Relaxed structures from a DFT study of interstitial H at the coincidence interface of B20 CoSi(001) with Ru(0001)

They can include metastable forms and reference structures, such as a clean host or a free molecule. Learned potentials proposed many of the starting structures, and made any amorphous part.

A slab (Co60HRu60Si60, net moment 3.8 μB), relaxed in r2SCAN with the first 35 atoms held:
181
Lattice="8.7644 4.3822 0 -4.3822 8.7644 0 0 0 33.05" pbc="T T F"
Ru 1.381 4.234 12.715
Ru 6.152 5.039 12.69
Ru -1.704 7.624 12.703
Ru 2.967 8.652 12.695
Ru 4.85 10.353 12.693
Ru 2.334 11.246 12.71
Ru 2.068 1.656 12.791
Ru 4.05 3.344 12.825
Ru -1.215 5.095 12.826
Ru 0.808 6.862 12.789
Ru 5.459 7.745 12.759
Ru -0.606 2.473 12.948
Ru 0.221 9.456 12.897
Ru 3.491 5.972 13.019
Ru 4.301 12.973 13.023
Si -2.846 5.906 14.739
Co 2.367 3.61 14.833
Co 6.685 3.731 14.821
Si 1.518 5.778 14.766
Si 5.727 5.969 14.778
Co 2.265 7.986 14.801
Co -2.191 8.228 14.836
Si 1.44 10.272 14.757
Si 1.256 1.531 14.917
Co 6.71 8.083 14.86
Si 0.047 8.065 15.22
Si 0.102 3.701 15.255
Si 4.454 8.05 15.285
Si 4.497 3.641 15.475
Co 3.595 10.253 15.525
Si 4.423 12.406 15.517
Co -0.761 5.935 15.567
Co -0.76 10.262 15.617
Co 3.602 5.895 15.703
Co 7.911 5.92 15.659
H 1.896 5.622 5.463
Ru 3.554 1.85 6.517
Ru 0.935 2.708 6.54
Ru -1.679 3.588 6.515
Ru 5.61 3.612 6.528
Ru 2.995 4.467 6.503
Ru 0.342 5.347 6.501
Ru 7.657 5.351 6.522
Ru -2.257 6.232 6.517
Ru 5.042 6.223 6.524
Ru 2.402 7.121 6.492
Ru -0.234 7.986 6.512
Ru -2.857 8.867 6.526
Ru 4.444 8.851 6.518
Ru 1.822 9.737 6.509
Ru 3.86 11.49 6.499
Ru 0.264 9.48 8.542
Ru 4.939 10.356 8.538
Ru 2.022 1.57 8.59
Ru -0.615 2.453 8.572
Ru 4.053 3.334 8.567
Ru 1.439 4.206 8.578
Ru -1.204 5.064 8.573
Ru 6.12 5.086 8.578
Ru 3.471 5.958 8.569
Ru 0.857 6.834 8.554
Ru -1.781 7.709 8.558
Ru 5.539 7.702 8.556
Ru 2.887 8.584 8.561
Ru 2.313 11.215 8.555
Ru 4.366 12.983 8.562
Ru -0.216 8.007 10.64
Ru 4.46 8.857 10.62
Ru 3.599 1.861 10.689
Ru 0.915 2.723 10.712
Ru -1.682 3.59 10.721
Ru 5.598 3.593 10.652
Ru 3.012 4.502 10.726
Ru 0.33 5.38 10.669
Ru 7.725 5.372 10.718
Ru -2.266 6.216 10.66
Ru 5.005 6.243 10.688
Ru 2.411 7.105 10.713
Ru -2.85 8.846 10.722
Ru 1.8 9.729 10.665
Ru 3.862 11.543 10.651
Co 1.347 4.912 16.891
Co 5.727 4.955 16.925
Si -2.146 7.192 16.929
Co 1.348 9.298 16.874
Co 5.712 9.343 16.877
Si 2.244 11.55 16.94
Si 2.247 2.777 16.978
Si 2.218 7.157 16.966
Si 6.597 7.202 16.97
Co -3.053 9.343 16.971
Si -0.789 4.981 17.712
Si -0.778 9.35 17.741
Si 3.591 9.357 17.72
Co 0.1 2.741 17.844
Co 4.495 2.718 17.817
Si 3.603 4.976 17.787
Si 7.958 4.99 17.772
Co 0.092 7.105 17.825
Co 4.485 7.125 17.849
Co 4.466 11.489 17.805
Co 2.275 3.665 19.1
Co 6.653 3.656 19.089
Si 1.4 5.798 19.149
Co -2.098 8.039 19.09
Co 2.268 8.05 19.082
Co 6.654 8.064 19.087
Si 1.405 10.177 19.144
Si 5.784 10.191 19.133
Si 1.403 1.423 19.168
Si 5.785 5.805 19.162
Si 0.027 3.618 19.968
Si 4.42 3.608 19.963
Co -0.846 5.855 20.006
Co 3.54 5.855 20.023
Co 7.918 5.852 20.022
Si 0.034 7.996 19.965
Si 4.409 8.005 19.965
Co -0.836 10.238 20.02
Co 3.543 10.237 20.008
Si 4.418 12.374 19.955
Si 2.218 2.793 21.344
Co 1.35 4.939 21.297
Co 5.727 4.922 21.302
Si -2.156 7.174 21.34
Si 2.22 7.179 21.342
Si 6.606 7.177 21.341
Co -3.035 9.308 21.295
Co 1.351 9.32 21.297
Co 5.733 9.315 21.291
Si 2.227 11.555 21.34
Si -0.789 9.365 22.149
Co 4.466 2.747 22.232
Co 0.076 2.751 22.211
Si -0.787 4.989 22.152
Si 3.592 4.994 22.159
Si 7.977 4.986 22.157
Co 0.08 7.132 22.213
Co 4.469 7.138 22.21
Si 3.593 9.371 22.152
Co 4.469 11.516 22.211
Co 2.294 3.672 23.484
Co 6.663 3.678 23.486
Co -2.102 8.065 23.486
Co 2.284 8.056 23.49
Co 6.662 8.061 23.484
Si 1.385 1.437 23.554
Si 1.393 5.815 23.558
Si 5.771 5.814 23.557
Si 1.399 10.193 23.558
Si 5.773 10.198 23.557
Si 0.025 3.614 24.371
Si 4.408 3.616 24.382
Co -0.862 5.84 24.381
Co 3.53 5.846 24.382
Co 7.905 5.848 24.383
Si 0.026 7.989 24.372
Si 4.405 7.997 24.371
Co -0.866 10.232 24.375
Co 3.529 10.231 24.379
Si 4.405 12.382 24.371
Co 1.382 4.907 25.652
Co 5.765 4.915 25.656
Co -2.999 9.292 25.653
Co 1.381 9.293 25.655
Co 5.758 9.29 25.655
Si 2.256 2.763 25.936
Si -2.126 7.141 25.936
Si 2.253 7.145 25.92
Si 6.64 7.146 25.946
Si 2.255 11.527 25.93
Co 0.065 2.708 26.5
Co 4.446 2.7 26.503
Si -0.759 4.917 26.55
Si 3.615 4.903 26.534
Si 8 4.922 26.545
Co 0.061 7.085 26.497
Co 4.441 7.086 26.499
Si -0.759 9.294 26.546
Si 3.615 9.305 26.54
Co 4.444 11.475 26.494

A slab (Co60HRu60Si60, net moment 3.8 μB), relaxed in r2SCAN with the first 35 atoms held:
181
Lattice="8.7644 4.3822 0 -4.3822 8.7644 0 0 0 33.05" pbc="T T F"
Ru 1.381 4.234 12.715
Ru 6.152 5.039 12.69
Ru -1.704 7.624 12.703
Ru 2.967 8.652 12.695
Ru 4.85 10.353 12.693
Ru 2.334 11.246 12.71
Ru 2.068 1.656 12.791
Ru 4.05 3.344 12.825
Ru -1.215 5.095 12.826
Ru 0.808 6.862 12.789
Ru 5.459 7.745 12.759
Ru -0.606 2.473 12.948
Ru 0.221 9.456 12.897
Ru 3.491 5.972 13.019
Ru 4.301 12.973 13.023
Si -2.846 5.906 14.739
Co 2.367 3.61 14.833
Co 6.685 3.731 14.821
Si 1.518 5.778 14.766
Si 5.727 5.969 14.778
Co 2.265 7.986 14.801
Co -2.191 8.228 14.836
Si 1.44 10.272 14.757
Si 1.256 1.531 14.917
Co 6.71 8.083 14.86
Si 0.047 8.065 15.22
Si 0.102 3.701 15.255
Si 4.454 8.05 15.285
Si 4.497 3.641 15.475
Co 3.595 10.253 15.525
Si 4.423 12.406 15.517
Co -0.761 5.935 15.567
Co -0.76 10.262 15.617
Co 3.602 5.895 15.703
Co 7.911 5.92 15.659
Ru 3.559 1.848 6.515
Ru 0.938 2.722 6.538
Ru -1.685 3.59 6.514
Ru 5.607 3.609 6.527
Ru 2.986 4.474 6.525
Ru 0.352 5.345 6.526
Ru 7.66 5.352 6.518
Ru -2.261 6.231 6.516
Ru 5.024 6.222 6.523
Ru 2.401 7.101 6.514
Ru -0.224 7.974 6.512
Ru -2.86 8.869 6.523
Ru 4.44 8.851 6.514
Ru 1.824 9.736 6.506
Ru 3.861 11.489 6.497
Ru 0.264 9.476 8.542
Ru 4.935 10.357 8.539
Ru 2.021 1.57 8.588
Ru -0.616 2.452 8.569
Ru 4.048 3.336 8.559
Ru 1.441 4.206 8.585
Ru -1.198 5.064 8.564
Ru 6.119 5.086 8.575
Ru 3.47 5.956 8.578
Ru 0.857 6.834 8.563
Ru -1.781 7.71 8.556
Ru 5.536 7.702 8.555
Ru 2.885 8.577 8.551
Ru 2.316 11.214 8.555
Ru 4.366 12.985 8.56
Ru 5.598 3.591 10.648
Ru -0.217 8.007 10.644
Ru 4.456 8.858 10.617
Ru 3.862 11.544 10.65
Ru 3.6 1.861 10.687
Ru 0.913 2.722 10.715
Ru -1.683 3.592 10.719
Ru 3.012 4.502 10.732
Ru 0.328 5.379 10.673
Ru 7.723 5.372 10.716
Ru -2.267 6.214 10.656
Ru 5.006 6.242 10.69
Ru 2.413 7.102 10.719
Ru -2.85 8.847 10.721
Ru 1.802 9.728 10.663
Co 1.347 4.912 16.892
Co 5.728 4.955 16.925
Si -2.146 7.192 16.929
Co 1.349 9.298 16.874
Co 5.713 9.343 16.877
Si 2.245 11.55 16.941
Si 2.248 2.776 16.978
Si 2.219 7.156 16.966
Si 6.598 7.202 16.97
Co -3.053 9.342 16.971
Si -0.789 4.98 17.712
Si -0.777 9.35 17.741
Si 3.592 9.357 17.72
Co 0.101 2.74 17.844
Co 4.497 2.718 17.818
Si 3.604 4.976 17.787
Si 7.958 4.99 17.772
Co 0.093 7.104 17.824
Co 4.485 7.124 17.849
Co 4.467 11.489 17.806
Co 2.277 3.664 19.101
Co 6.654 3.656 19.09
Si 1.401 5.797 19.149
Co -2.097 8.038 19.091
Co 2.269 8.049 19.082
Co 6.655 8.063 19.088
Si 1.407 10.176 19.144
Si 5.786 10.19 19.133
Si 1.404 1.422 19.168
Si 5.786 5.805 19.163
Si 0.028 3.617 19.968
Si 4.422 3.607 19.964
Co -0.844 5.854 20.005
Co 3.542 5.854 20.022
Co 7.92 5.85 20.023
Si 0.036 7.995 19.964
Si 4.411 8.004 19.965
Co -0.833 10.236 20.019
Co 3.544 10.236 20.009
Si 4.419 12.373 19.956
Si 2.222 2.791 21.343
Co 1.352 4.936 21.296
Co 5.73 4.922 21.302
Si -2.155 7.173 21.339
Si 2.222 7.178 21.341
Si 6.606 7.176 21.34
Co -3.033 9.308 21.296
Co 1.354 9.319 21.298
Co 5.734 9.316 21.291
Si 2.23 11.554 21.343
Si -0.786 4.987 22.149
Si -0.786 9.363 22.149
Co 0.078 2.746 22.211
Co 4.471 2.745 22.233
Si 3.594 4.99 22.157
Si 7.977 4.983 22.16
Co 0.082 7.13 22.21
Co 4.469 7.135 22.21
Si 3.595 9.369 22.153
Co 4.468 11.515 22.213
Co 2.301 3.667 23.482
Co 6.661 3.679 23.495
Co -2.097 8.06 23.485
Co 2.287 8.051 23.492
Co 6.664 8.061 23.482
Si 1.391 1.433 23.553
Si 1.395 5.813 23.554
Si 5.769 5.811 23.561
Si 1.403 10.19 23.562
Si 5.775 10.199 23.554
Si 0.037 3.612 24.356
Si 4.418 3.615 24.382
Co -0.859 5.838 24.38
Co 3.535 5.837 24.383
Co 7.898 5.845 24.393
Si 0.03 7.986 24.37
Si 4.403 7.988 24.371
Co -0.857 10.229 24.377
Co 3.53 10.226 24.384
Si 4.407 12.377 24.374
Co 1.373 4.9 25.646
Co -2.986 9.286 25.648
Co 5.75 9.29 25.648
Co 5.772 4.918 25.693
Co 1.389 9.284 25.661
Si 2.254 2.743 25.944
Si -2.113 7.138 25.939
Si 2.275 7.141 25.927
Si 6.679 7.22 25.891
Si 2.265 11.52 25.943
Co 0.063 2.706 26.489
Co 4.445 2.704 26.503
Si 3.551 4.872 26.513
Co 4.482 7.037 26.508
Co 0.076 7.087 26.496
Si -0.752 9.293 26.546
Si 3.616 9.292 26.546
Co 4.457 11.466 26.492
Si -0.749 4.93 26.558
Si 8.039 4.912 26.553
H 5.618 5.981 27.018

A slab (Co60HRu60Si60, net moment 3.7 μB), relaxed in r2SCAN with the first 35 atoms held:
181
Lattice="8.7644 4.3822 0 -4.3822 8.7644 0 0 0 33.05" pbc="T T F"
Ru 1.381 4.234 12.715
Ru 6.152 5.039 12.69
Ru -1.704 7.624 12.703
Ru 2.967 8.652 12.695
Ru 4.85 10.353 12.693
Ru 2.334 11.246 12.71
Ru 2.068 1.656 12.791
Ru 4.05 3.344 12.825
Ru -1.215 5.095 12.826
Ru 0.808 6.862 12.789
Ru 5.459 7.745 12.759
Ru -0.606 2.473 12.948
Ru 0.221 9.456 12.897
Ru 3.491 5.972 13.019
Ru 4.301 12.973 13.023
Si -2.846 5.906 14.739
Co 2.367 3.61 14.833
Co 6.685 3.731 14.821
Si 1.518 5.778 14.766
Si 5.727 5.969 14.778
Co 2.265 7.986 14.801
Co -2.191 8.228 14.836
Si 1.44 10.272 14.757
Si 1.256 1.531 14.917
Co 6.71 8.083 14.86
Si 0.047 8.065 15.22
Si 0.102 3.701 15.255
Si 4.454 8.05 15.285
Si 4.497 3.641 15.475
Co 3.595 10.253 15.525
Si 4.423 12.406 15.517
Co -0.761 5.935 15.567
Co -0.76 10.262 15.617
Co 3.602 5.895 15.703
Co 7.911 5.92 15.659
Ru 3.559 1.848 6.515
Ru 0.938 2.722 6.538
Ru -1.685 3.59 6.514
Ru 5.607 3.609 6.527
Ru 2.986 4.474 6.525
Ru 0.352 5.345 6.526
Ru 7.66 5.352 6.518
Ru -2.261 6.231 6.516
Ru 5.024 6.222 6.523
Ru 2.401 7.101 6.514
Ru -0.224 7.974 6.512
Ru -2.86 8.869 6.523
Ru 4.44 8.851 6.514
Ru 1.824 9.735 6.506
Ru 3.861 11.489 6.497
Ru 0.264 9.476 8.542
Ru 4.935 10.357 8.539
Ru 2.021 1.569 8.588
Ru -0.616 2.452 8.569
Ru 4.048 3.336 8.559
Ru 1.441 4.206 8.585
Ru -1.198 5.064 8.564
Ru 6.119 5.086 8.575
Ru 3.47 5.956 8.578
Ru 0.857 6.834 8.563
Ru -1.781 7.71 8.556
Ru 5.536 7.701 8.555
Ru 2.885 8.577 8.551
Ru 2.316 11.213 8.555
Ru 4.366 12.985 8.56
Ru 5.598 3.591 10.648
Ru -0.217 8.007 10.644
Ru 4.456 8.858 10.617
Ru 3.861 11.544 10.65
Ru 3.6 1.861 10.687
Ru 0.914 2.722 10.715
Ru -1.683 3.592 10.719
Ru 3.012 4.502 10.732
Ru 0.328 5.379 10.673
Ru 7.723 5.372 10.716
Ru -2.267 6.214 10.656
Ru 5.006 6.242 10.69
Ru 2.412 7.102 10.719
Ru -2.85 8.847 10.721
Ru 1.802 9.727 10.663
Co 1.347 4.911 16.892
Co 5.728 4.955 16.925
Si -2.146 7.192 16.929
Co 1.35 9.299 16.873
Co 5.713 9.343 16.878
Si 2.245 11.55 16.941
Si 2.249 2.776 16.979
Si 2.219 7.156 16.966
Si 6.598 7.202 16.97
Co -3.053 9.342 16.971
Si -0.788 4.981 17.712
Si -0.777 9.35 17.741
Si 3.592 9.357 17.72
Co 0.101 2.74 17.844
Co 4.497 2.718 17.819
Si 3.605 4.975 17.787
Si 7.959 4.989 17.772
Co 0.093 7.105 17.823
Co 4.486 7.124 17.849
Co 4.467 11.489 17.806
Co 2.277 3.663 19.101
Co 6.656 3.656 19.091
Si 1.401 5.797 19.147
Co -2.098 8.038 19.09
Co 2.271 8.049 19.082
Co 6.656 8.064 19.086
Si 1.407 10.176 19.144
Si 5.785 10.19 19.134
Si 1.405 1.421 19.169
Si 5.787 5.805 19.162
Si 0.029 3.616 19.968
Si 4.423 3.605 19.969
Co -0.845 5.853 20.004
Co 3.542 5.852 20.02
Co 7.923 5.851 20.021
Si 0.035 7.995 19.962
Si 4.411 8.003 19.965
Co -0.835 10.234 20.02
Co 3.545 10.237 20.009
Si 4.42 12.374 19.957
Si 2.221 2.79 21.344
Co 1.352 4.937 21.291
Co 5.735 4.929 21.299
Si -2.153 7.173 21.341
Si 2.224 7.177 21.336
Si 6.608 7.174 21.34
Co -3.03 9.307 21.299
Co 1.353 9.317 21.295
Co 5.736 9.314 21.292
Si 2.226 11.555 21.345
Si -0.786 4.984 22.148
Si 3.597 9.371 22.149
Co 0.077 2.746 22.211
Co 4.462 2.74 22.224
Si 3.597 4.985 22.152
Si 7.976 4.983 22.159
Co 0.081 7.127 22.204
Co 4.472 7.133 22.209
Si -0.786 9.366 22.155
Co 4.472 11.517 22.214
Co 2.283 3.672 23.481
Co 6.668 3.67 23.497
Si 1.399 5.815 23.544
Co -2.091 8.062 23.494
Co 2.291 8.053 23.479
Co 6.666 8.057 23.486
Si 1.392 1.429 23.554
Si 5.776 5.807 23.559
Si 1.404 10.196 23.551
Si 5.777 10.196 23.557
Si 0.023 3.612 24.366
Si 4.404 3.605 24.37
Co -0.858 5.842 24.384
Co 3.535 5.841 24.374
Co 7.908 5.845 24.391
Si 0.048 7.98 24.35
Si 4.409 7.992 24.366
Co -0.856 10.227 24.416
Co 3.537 10.227 24.376
Si 4.412 12.381 24.376
Co 1.375 4.922 25.642
Co 1.387 9.291 25.636
Co 5.746 4.888 25.662
Co -2.99 9.293 25.664
Co 5.757 9.283 25.656
Si 2.23 2.801 25.843
Si -2.132 7.121 25.947
Si 2.26 7.15 25.916
Si 2.253 11.517 25.914
Si 6.647 7.135 25.963
Co 0.071 2.709 26.506
Si -0.764 4.916 26.547
Si 3.594 4.925 26.537
Co 0.064 7.084 26.495
Co 4.447 7.083 26.492
Si -0.76 9.252 26.535
Si 3.61 9.293 26.533
Co 4.439 11.467 26.5
Co 4.431 2.707 26.582
Si 8.007 4.922 26.552
H -0.627 10.44 27.699

A slab (Co60HRu60Si60, net moment 4.3 μB), relaxed in r2SCAN with the first 35 atoms held:
181
Lattice="8.7644 4.3822 0 -4.3822 8.7644 0 0 0 33.05" pbc="T T F"
Ru 1.381 4.234 12.715
Ru 6.152 5.039 12.69
Ru -1.704 7.624 12.703
Ru 2.967 8.652 12.695
Ru 4.85 10.353 12.693
Ru 2.334 11.246 12.71
Ru 2.068 1.656 12.791
Ru 4.05 3.344 12.825
Ru -1.215 5.095 12.826
Ru 0.808 6.862 12.789
Ru 5.459 7.745 12.759
Ru -0.606 2.473 12.948
Ru 0.221 9.456 12.897
Ru 3.491 5.972 13.019
Ru 4.301 12.973 13.023
Si -2.846 5.906 14.739
Co 2.367 3.61 14.833
Co 6.685 3.731 14.821
Si 1.518 5.778 14.766
Si 5.727 5.969 14.778
Co 2.265 7.986 14.801
Co -2.191 8.228 14.836
Si 1.44 10.272 14.757
Si 1.256 1.531 14.917
Co 6.71 8.083 14.86
Si 0.047 8.065 15.22
Si 0.102 3.701 15.255
Si 4.454 8.05 15.285
Si 4.497 3.641 15.475
Co 3.595 10.253 15.525
Si 4.423 12.406 15.517
Co -0.761 5.935 15.567
Co -0.76 10.262 15.617
Co 3.602 5.895 15.703
Co 7.911 5.92 15.659
Ru 3.559 1.848 6.515
Ru 0.938 2.722 6.538
Ru -1.685 3.59 6.514
Ru 5.607 3.609 6.527
Ru 2.986 4.474 6.525
Ru 0.352 5.345 6.526
Ru 7.66 5.352 6.518
Ru -2.261 6.231 6.516
Ru 5.024 6.222 6.523
Ru 2.401 7.101 6.514
Ru -0.224 7.974 6.512
Ru -2.86 8.87 6.523
Ru 4.44 8.851 6.514
Ru 1.824 9.736 6.506
Ru 3.861 11.489 6.497
Ru 0.264 9.476 8.542
Ru 4.935 10.357 8.539
Ru 2.021 1.57 8.588
Ru -0.616 2.453 8.569
Ru 4.048 3.336 8.559
Ru 1.441 4.206 8.585
Ru -1.198 5.064 8.564
Ru 6.119 5.086 8.575
Ru 3.47 5.956 8.578
Ru 0.857 6.834 8.563
Ru -1.781 7.71 8.556
Ru 5.536 7.702 8.555
Ru 2.885 8.577 8.551
Ru 2.316 11.214 8.555
Ru 4.366 12.985 8.56
Ru 5.598 3.591 10.648
Ru -0.217 8.007 10.644
Ru 4.456 8.858 10.617
Ru 3.862 11.544 10.65
Ru 3.6 1.861 10.687
Ru 0.913 2.722 10.715
Ru -1.683 3.592 10.719
Ru 3.012 4.502 10.732
Ru 0.328 5.379 10.673
Ru 7.723 5.372 10.716
Ru -2.267 6.214 10.656
Ru 5.006 6.242 10.69
Ru 2.413 7.102 10.719
Ru -2.85 8.847 10.721
Ru 1.802 9.728 10.663
Co 1.347 4.912 16.892
Co 5.728 4.955 16.925
Si -2.146 7.192 16.928
Co 1.349 9.298 16.874
Co 5.714 9.343 16.877
Si 2.245 11.55 16.941
Si 2.247 2.776 16.978
Si 2.22 7.156 16.966
Si 6.598 7.202 16.971
Co -3.053 9.342 16.971
Si -0.788 4.98 17.712
Si -0.777 9.35 17.741
Si 3.592 9.357 17.72
Co 0.101 2.74 17.845
Co 4.496 2.718 17.817
Si 3.604 4.976 17.787
Si 7.958 4.99 17.773
Co 0.094 7.104 17.824
Co 4.486 7.123 17.849
Co 4.467 11.489 17.806
Co 2.277 3.664 19.101
Co 6.654 3.656 19.09
Si 1.402 5.796 19.149
Co -2.096 8.038 19.089
Co 2.27 8.049 19.082
Co 6.656 8.062 19.088
Si 1.406 10.177 19.143
Si 5.786 10.19 19.132
Si 1.404 1.422 19.168
Si 5.787 5.805 19.164
Si 0.03 3.616 19.97
Si 4.422 3.608 19.965
Co -0.842 5.853 20.004
Co 3.543 5.852 20.022
Co 7.92 5.851 20.026
Si 0.036 7.995 19.963
Si 4.412 8.002 19.965
Co -0.834 10.238 20.02
Co 3.543 10.236 20.007
Si 4.418 12.374 19.955
Si 2.221 2.791 21.346
Co 1.353 4.936 21.297
Co 5.732 4.921 21.305
Si -2.155 7.172 21.336
Si 2.223 7.176 21.34
Si 6.607 7.176 21.342
Co -3.035 9.307 21.296
Co 1.353 9.318 21.294
Co 5.737 9.317 21.286
Si 2.23 11.555 21.345
Si -0.786 4.987 22.149
Si -0.786 9.364 22.148
Si 3.596 9.365 22.144
Co 0.079 2.748 22.216
Co 4.47 2.746 22.235
Si 3.598 4.99 22.159
Si 7.977 4.985 22.167
Co 0.084 7.129 22.209
Co 4.471 7.13 22.211
Co 4.468 11.518 22.209
Co 2.302 3.672 23.484
Co 6.657 3.681 23.504
Co 2.286 8.048 23.486
Co -2.102 8.064 23.478
Co 6.664 8.062 23.484
Si 5.777 10.2 23.544
Si 1.386 1.434 23.557
Si 1.4 5.814 23.559
Si 5.778 5.815 23.566
Si 1.4 10.187 23.556
Si 0.031 3.614 24.364
Si 4.415 3.609 24.389
Co -0.861 5.841 24.375
Co 3.548 5.834 24.398
Co 7.904 5.839 24.409
Si 0.024 7.983 24.364
Si 4.409 7.999 24.36
Co -0.865 10.228 24.373
Co 3.532 10.219 24.358
Si 4.402 12.38 24.374
Co 1.385 4.904 25.648
Co -2.987 9.288 25.649
Co 1.379 9.277 25.646
Co 5.752 9.309 25.641
Co 5.762 4.915 25.73
Si 2.257 2.754 25.946
Si -2.127 7.14 25.937
Si 2.256 7.141 25.918
Si 6.651 7.212 25.885
Si 2.265 11.471 25.919
Co 0.065 2.724 26.483
Co 4.448 2.682 26.495
Si 3.586 4.887 26.548
Co 0.064 7.082 26.491
Co 4.446 7.087 26.487
Si -0.759 9.283 26.539
Si 3.615 9.305 26.529
Co 4.44 11.473 26.474
Si -0.753 4.926 26.55
Si 8.03 4.92 26.595
H 6.406 4.994 27.172

A slab (Co60HRu60Si60, net moment 4.7 μB), relaxed in r2SCAN with the first 35 atoms held:
181
Lattice="8.7644 4.3822 0 -4.3822 8.7644 0 0 0 33.05" pbc="T T F"
Ru 1.381 4.234 12.715
Ru 6.152 5.039 12.69
Ru -1.704 7.624 12.703
Ru 2.967 8.652 12.695
Ru 4.85 10.353 12.693
Ru 2.334 11.246 12.71
Ru 2.068 1.656 12.791
Ru 4.05 3.344 12.825
Ru -1.215 5.095 12.826
Ru 0.808 6.862 12.789
Ru 5.459 7.745 12.759
Ru -0.606 2.473 12.948
Ru 0.221 9.456 12.897
Ru 3.491 5.972 13.019
Ru 4.301 12.973 13.023
Si -2.846 5.906 14.739
Co 2.367 3.61 14.833
Co 6.685 3.731 14.821
Si 1.518 5.778 14.766
Si 5.727 5.969 14.778
Co 2.265 7.986 14.801
Co -2.191 8.228 14.836
Si 1.44 10.272 14.757
Si 1.256 1.531 14.917
Co 6.71 8.083 14.86
Si 0.047 8.065 15.22
Si 0.102 3.701 15.255
Si 4.454 8.05 15.285
Si 4.497 3.641 15.475
Co 3.595 10.253 15.525
Si 4.423 12.406 15.517
Co -0.761 5.935 15.567
Co -0.76 10.262 15.617
Co 3.602 5.895 15.703
Co 7.911 5.92 15.659
Ru 3.559 1.848 6.515
Ru 0.938 2.722 6.538
Ru -1.685 3.59 6.514
Ru 5.607 3.609 6.527
Ru 2.986 4.474 6.525
Ru 0.352 5.345 6.526
Ru 7.66 5.352 6.518
Ru -2.261 6.231 6.516
Ru 5.024 6.222 6.523
Ru 2.401 7.101 6.514
Ru -0.224 7.974 6.513
Ru -2.86 8.869 6.523
Ru 4.44 8.851 6.514
Ru 1.824 9.735 6.506
Ru 3.861 11.489 6.497
Ru 0.264 9.476 8.542
Ru 4.935 10.357 8.539
Ru 2.021 1.569 8.588
Ru -0.616 2.452 8.569
Ru 4.048 3.336 8.559
Ru 1.441 4.206 8.585
Ru -1.198 5.064 8.564
Ru 6.119 5.086 8.575
Ru 3.47 5.956 8.578
Ru 0.857 6.834 8.563
Ru -1.781 7.71 8.556
Ru 5.536 7.702 8.555
Ru 2.885 8.577 8.551
Ru 2.316 11.213 8.555
Ru 4.367 12.985 8.56
Ru 5.598 3.591 10.648
Ru -0.217 8.007 10.644
Ru 4.456 8.858 10.617
Ru 3.861 11.544 10.65
Ru 3.6 1.861 10.687
Ru 0.913 2.722 10.715
Ru -1.683 3.592 10.719
Ru 3.012 4.502 10.732
Ru 0.328 5.379 10.673
Ru 7.723 5.372 10.716
Ru -2.267 6.214 10.656
Ru 5.006 6.242 10.69
Ru 2.413 7.102 10.719
Ru -2.85 8.847 10.721
Ru 1.802 9.728 10.663
Co 1.346 4.912 16.892
Co 5.728 4.955 16.925
Si -2.146 7.192 16.929
Co 1.349 9.298 16.874
Co 5.713 9.343 16.877
Si 2.246 11.55 16.94
Si 2.248 2.777 16.978
Si 2.219 7.156 16.966
Si 6.598 7.202 16.971
Co -3.052 9.343 16.971
Si -0.789 4.98 17.713
Si -0.777 9.351 17.741
Si 3.592 9.357 17.72
Co 0.101 2.741 17.844
Co 4.497 2.719 17.817
Si 3.604 4.976 17.787
Si 7.959 4.99 17.772
Co 0.094 7.104 17.826
Co 4.486 7.124 17.849
Co 4.467 11.489 17.806
Co 2.276 3.665 19.1
Co 6.655 3.656 19.089
Co -2.096 8.038 19.09
Co 2.27 8.049 19.083
Co 6.656 8.063 19.088
Si 1.407 10.177 19.143
Si 5.786 10.189 19.133
Si 1.405 1.423 19.167
Si 1.402 5.797 19.15
Si 5.786 5.805 19.163
Si 0.028 3.617 19.969
Si 4.422 3.609 19.963
Co -0.844 5.854 20.007
Co 3.543 5.854 20.024
Co 7.92 5.851 20.023
Si 0.036 7.995 19.965
Si 4.412 8.003 19.966
Co -0.833 10.239 20.019
Co 3.546 10.236 20.008
Si 4.42 12.373 19.955
Si 2.221 2.793 21.342
Co 1.352 4.937 21.297
Co 5.729 4.921 21.305
Si -2.154 7.172 21.338
Si 2.223 7.179 21.341
Si 6.61 7.177 21.345
Co -3.034 9.308 21.294
Co 1.354 9.321 21.295
Co 5.737 9.313 21.292
Si 2.231 11.556 21.341
Si -0.785 9.366 22.147
Co 0.079 2.748 22.212
Co 4.47 2.749 22.233
Si -0.784 4.987 22.157
Si 3.595 4.995 22.163
Si 7.98 4.985 22.16
Co 0.083 7.131 22.214
Co 4.472 7.137 22.215
Si 3.598 9.371 22.152
Co 4.473 11.515 22.213
Co 2.299 3.669 23.482
Co 6.668 3.679 23.487
Co -2.095 8.064 23.476
Co 2.292 8.056 23.484
Co 6.666 8.058 23.492
Si 1.389 1.433 23.557
Si 1.397 5.818 23.558
Si 5.773 5.814 23.563
Si 1.404 10.191 23.553
Si 5.778 10.193 23.558
Si 0.031 3.611 24.369
Si 4.409 3.611 24.387
Co -0.855 5.845 24.382
Co 3.525 5.848 24.39
Co 7.909 5.847 24.391
Si 0.035 7.981 24.377
Si 4.401 7.993 24.381
Co -0.863 10.229 24.371
Co 3.535 10.232 24.379
Si 4.414 12.382 24.374
Co 1.389 4.901 25.644
Co 1.388 9.299 25.638
Co 5.763 4.909 25.659
Co -2.981 9.286 25.659
Co 5.757 9.288 25.662
Si 2.258 2.76 25.925
Si -2.123 7.134 25.934
Si 2.256 11.52 25.94
Si 2.228 7.135 25.993
Si 6.636 7.141 25.955
Co 0.065 2.708 26.508
Co 4.442 2.674 26.513
Si 3.615 4.893 26.538
Si 8.008 4.917 26.546
Co 0.044 7.044 26.511
Co 4.432 7.081 26.508
Si -0.735 9.246 26.544
Si 3.606 9.303 26.539
Co 4.449 11.473 26.496
Si -0.752 4.922 26.552
H 0.296 7.322 27.94
